Relaxed structures from a DFT study of Mo(OH) adsorbed on Mo(111)

They can include metastable forms and reference structures, such as a clean host or a free molecule. Learned potentials proposed many of the starting structures, and made any amorphous part.

A slab (HMo85O), relaxed in rev-vdW-DF2 with the first 42 atoms held:
87
Lattice="11.7814 0 0 -5.8907 10.203 0 0 0 25" pbc="T T F"
Mo 9.257 0.486 6
Mo 1.683 1.943 6
Mo 5.891 3.401 6
Mo -1.683 4.859 6
Mo 2.525 6.316 6
Mo 6.732 7.774 6
Mo -0.841 9.231 6
Mo 6.732 0.972 6.909
Mo -0.841 2.429 6.909
Mo 3.366 3.887 6.909
Mo 7.574 5.344 6.909
Mo 0 6.802 6.909
Mo 4.208 8.26 6.909
Mo -3.366 9.717 6.909
Mo 0 0 7.818
Mo 4.208 1.458 7.818
Mo 8.415 2.915 7.818
Mo 0.842 4.373 7.818
Mo 5.049 5.83 7.818
Mo -2.525 7.288 7.818
Mo 1.683 8.745 7.818
Mo 9.257 0.486 8.727
Mo 1.683 1.943 8.727
Mo 5.891 3.401 8.727
Mo -1.683 4.859 8.727
Mo 2.525 6.316 8.727
Mo 6.732 7.774 8.727
Mo -0.841 9.231 8.727
Mo 6.732 0.972 9.636
Mo -0.841 2.429 9.636
Mo 3.366 3.887 9.636
Mo 7.574 5.344 9.636
Mo 0 6.802 9.636
Mo 4.208 8.26 9.636
Mo -3.366 9.717 9.636
Mo 0 0 10.545
Mo 4.208 1.458 10.545
Mo 8.415 2.915 10.545
Mo 0.842 4.373 10.545
Mo 5.049 5.83 10.545
Mo -2.525 7.288 10.545
Mo 1.683 8.745 10.545
Mo -0.85 9.233 11.434
Mo 9.26 0.489 11.461
Mo 1.686 1.944 11.467
Mo 5.891 3.4 11.469
Mo -1.685 4.864 11.467
Mo 2.527 6.309 11.47
Mo 6.733 7.776 11.469
Mo 6.74 0.971 12.39
Mo -0.844 2.425 12.399
Mo 3.365 3.884 12.407
Mo 7.569 5.342 12.405
Mo 0.012 6.793 12.397
Mo 4.212 8.252 12.394
Mo -3.377 9.715 12.386
Mo 11.777 0.003 13.297
Mo 4.206 1.438 13.308
Mo 8.408 2.906 13.291
Mo 0.827 4.373 13.293
Mo 5.045 5.835 13.293
Mo -2.521 7.301 13.307
Mo 1.69 8.742 13.261
Mo -0.818 9.223 14.176
Mo 9.245 0.455 14.276
Mo 1.683 1.962 14.284
Mo 5.878 3.411 14.283
Mo -1.709 4.86 14.278
Mo 2.525 6.326 14.29
Mo 6.72 7.761 14.288
Mo 6.751 0.977 15.044
Mo -0.859 2.423 15.018
Mo 3.356 3.898 15.028
Mo 7.561 5.334 15.029
Mo 0.008 6.782 15.05
Mo 4.197 8.26 15.036
Mo -3.414 9.726 15.052
Mo 5.037 5.827 15.747
Mo 11.769 0.018 15.765
Mo 4.204 1.383 15.813
Mo 8.406 2.906 15.754
Mo 0.814 4.364 15.753
Mo -2.517 7.351 15.809
Mo 1.723 8.731 15.874
Mo -0.831 9.243 16.631
O 0.862 8.88 17.82
H 1.211 9.561 18.423

A slab (HMo85O), relaxed in rev-vdW-DF2 with the first 42 atoms held:
87
Lattice="11.7814 0 0 -5.8907 10.203 0 0 0 25" pbc="T T F"
Mo 9.257 0.486 6
Mo 1.683 1.943 6
Mo 5.891 3.401 6
Mo -1.683 4.859 6
Mo 2.525 6.316 6
Mo 6.732 7.774 6
Mo -0.841 9.231 6
Mo 6.732 0.972 6.909
Mo -0.841 2.429 6.909
Mo 3.366 3.887 6.909
Mo 7.574 5.344 6.909
Mo 0 6.802 6.909
Mo 4.208 8.26 6.909
Mo -3.366 9.717 6.909
Mo 0 0 7.818
Mo 4.208 1.458 7.818
Mo 8.415 2.915 7.818
Mo 0.842 4.373 7.818
Mo 5.049 5.83 7.818
Mo -2.525 7.288 7.818
Mo 1.683 8.745 7.818
Mo 9.257 0.486 8.727
Mo 1.683 1.943 8.727
Mo 5.891 3.401 8.727
Mo -1.683 4.859 8.727
Mo 2.525 6.316 8.727
Mo 6.732 7.774 8.727
Mo -0.841 9.231 8.727
Mo 6.732 0.972 9.636
Mo -0.841 2.429 9.636
Mo 3.366 3.887 9.636
Mo 7.574 5.344 9.636
Mo 0 6.802 9.636
Mo 4.208 8.26 9.636
Mo -3.366 9.717 9.636
Mo 0 0 10.545
Mo 4.208 1.458 10.545
Mo 8.415 2.915 10.545
Mo 0.842 4.373 10.545
Mo 5.049 5.83 10.545
Mo -2.525 7.288 10.545
Mo 1.683 8.745 10.545
Mo 9.255 0.487 11.468
Mo 1.682 1.943 11.473
Mo 5.889 3.402 11.47
Mo -1.684 4.861 11.452
Mo 2.525 6.314 11.467
Mo 6.734 7.776 11.468
Mo -0.839 9.233 11.47
Mo 6.73 0.969 12.408
Mo -0.833 2.409 12.386
Mo 3.367 3.882 12.408
Mo 7.554 5.342 12.384
Mo 0.01 6.811 12.387
Mo 4.207 8.255 12.4
Mo -3.366 9.714 12.408
Mo 11.768 -0.001 13.294
Mo 4.202 1.457 13.291
Mo 8.416 2.918 13.297
Mo 0.83 4.371 13.296
Mo 5.051 5.835 13.295
Mo -2.525 7.279 13.296
Mo 1.679 8.736 13.293
Mo -1.691 4.849 14.111
Mo 9.233 0.479 14.289
Mo 1.69 1.928 14.3
Mo 5.867 3.393 14.295
Mo 2.532 6.302 14.287
Mo 6.733 7.788 14.293
Mo -0.848 9.245 14.295
Mo 6.721 0.963 15.032
Mo 3.369 3.886 15.035
Mo 7.567 5.34 15.047
Mo 0 6.797 15.048
Mo 4.199 8.255 15.025
Mo -3.376 9.722 15.035
Mo -0.85 2.421 15.051
Mo 4.201 1.455 15.747
Mo 8.447 2.961 15.805
Mo 0.784 4.378 15.795
Mo 5.045 5.843 15.761
Mo -2.516 7.235 15.794
Mo 1.683 8.737 15.759
Mo 5.871 10.192 15.76
Mo -1.681 4.857 16.737
O -1.527 5.007 18.619
H -1.028 5.508 19.282

A slab (HMo85O), relaxed in rev-vdW-DF2 with the first 42 atoms held:
87
Lattice="11.7814 0 0 -5.8907 10.203 0 0 0 25" pbc="T T F"
Mo 9.257 0.486 6
Mo 1.683 1.943 6
Mo 5.891 3.401 6
Mo -1.683 4.859 6
Mo 2.525 6.316 6
Mo 6.732 7.774 6
Mo -0.841 9.231 6
Mo 6.732 0.972 6.909
Mo -0.841 2.429 6.909
Mo 3.366 3.887 6.909
Mo 7.574 5.344 6.909
Mo 0 6.802 6.909
Mo 4.208 8.26 6.909
Mo -3.366 9.717 6.909
Mo 0 0 7.818
Mo 4.208 1.458 7.818
Mo 8.415 2.915 7.818
Mo 0.842 4.373 7.818
Mo 5.049 5.83 7.818
Mo -2.525 7.288 7.818
Mo 1.683 8.745 7.818
Mo 9.257 0.486 8.727
Mo 1.683 1.943 8.727
Mo 5.891 3.401 8.727
Mo -1.683 4.859 8.727
Mo 2.525 6.316 8.727
Mo 6.732 7.774 8.727
Mo -0.841 9.231 8.727
Mo 6.732 0.972 9.636
Mo -0.841 2.429 9.636
Mo 3.366 3.887 9.636
Mo 7.574 5.344 9.636
Mo 0 6.802 9.636
Mo 4.208 8.26 9.636
Mo -3.366 9.717 9.636
Mo 0 0 10.545
Mo 4.208 1.458 10.545
Mo 8.415 2.915 10.545
Mo 0.842 4.373 10.545
Mo 5.049 5.83 10.545
Mo -2.525 7.288 10.545
Mo 1.683 8.745 10.545
Mo -0.838 9.239 11.435
Mo 9.255 0.483 11.465
Mo 1.689 1.945 11.469
Mo 5.892 3.399 11.468
Mo -1.681 4.854 11.463
Mo 2.523 6.319 11.471
Mo 6.721 7.775 11.466
Mo 6.737 0.975 12.388
Mo -0.843 2.428 12.399
Mo 3.366 3.885 12.407
Mo 7.566 5.339 12.394
Mo 0 6.79 12.392
Mo 4.208 8.256 12.407
Mo -3.376 9.707 12.393
Mo 0.004 0.006 13.294
Mo 4.214 1.443 13.31
Mo 8.412 2.912 13.294
Mo 0.83 4.377 13.292
Mo 5.048 5.826 13.293
Mo -2.538 7.277 13.257
Mo 1.666 8.752 13.31
Mo -0.86 9.204 14.174
Mo 9.271 0.474 14.279
Mo 1.69 1.959 14.28
Mo 5.875 3.408 14.29
Mo -1.713 4.883 14.279
Mo 2.532 6.311 14.283
Mo 6.729 7.762 14.285
Mo -0.847 2.439 15.016
Mo 3.355 3.893 15.033
Mo 7.572 5.346 15.034
Mo -0.009 6.776 15.046
Mo 4.216 8.257 15.03
Mo -3.392 9.709 15.043
Mo 6.762 0.998 15.054
Mo 5.043 5.833 15.747
Mo 0.002 0.022 15.754
Mo 4.25 1.4 15.81
Mo 8.423 2.913 15.764
Mo 0.831 4.374 15.753
Mo 1.619 8.781 15.815
Mo -2.576 7.259 15.873
Mo -0.84 9.207 16.63
O -2.007 7.926 17.818
H -1.593 7.278 18.417
